Relaxed structures: Pd2In3 with Zn on 1 of 8 Pd sites and Al on 1 of 12 In sites

The cell and atoms relaxed within their starting symmetry. The learned potential PET-MAD chose the sites of any additives.

The crystal (AlIn11Pd7Zn), relaxed in r2SCAN:
20
Lattice="7.1636 0.0059 0.0169 2.8308 6.5615 0.0051 2.9136 1.8994 8.4231" pbc="T T T"
Pd 5.106 1.793 0.343
In 2.747 3.393 0.75
In 3.024 0.341 1.329
Zn 7.848 1.947 1.952
In 5.649 3.802 2.139
Pd 3.645 5.768 2.501
In 8.419 7.138 2.89
In 8.747 4.207 3.509
Pd 6.274 5.804 3.92
Pd 6.692 2.617 4.406
Al 11.448 7.427 4.392
In 4.235 4.307 4.968
In 4.429 1.333 5.552
Pd 9.269 2.868 5.938
In 7.182 4.679 6.292
Pd 5.077 6.445 6.605
In 9.931 8.087 7.018
In 10.117 5.091 7.659
Pd 7.828 6.705 8.1
In 12.865 8.437 8.421
